Relaxed crystal structures

CdZnTeSe (R3m), relaxed in r2SCAN+rVV10:
{"group": "R3m", "cell": {"a": 4.277, "c": 21.394}, "sites": [["Zn", "3a", 0, 0, 0], ["Cd", "3a", 0, 0, 0.4873], ["Te", "3a", 0, 0, 0.8775], ["Se", "3a", 0, 0, 0.3647]]}
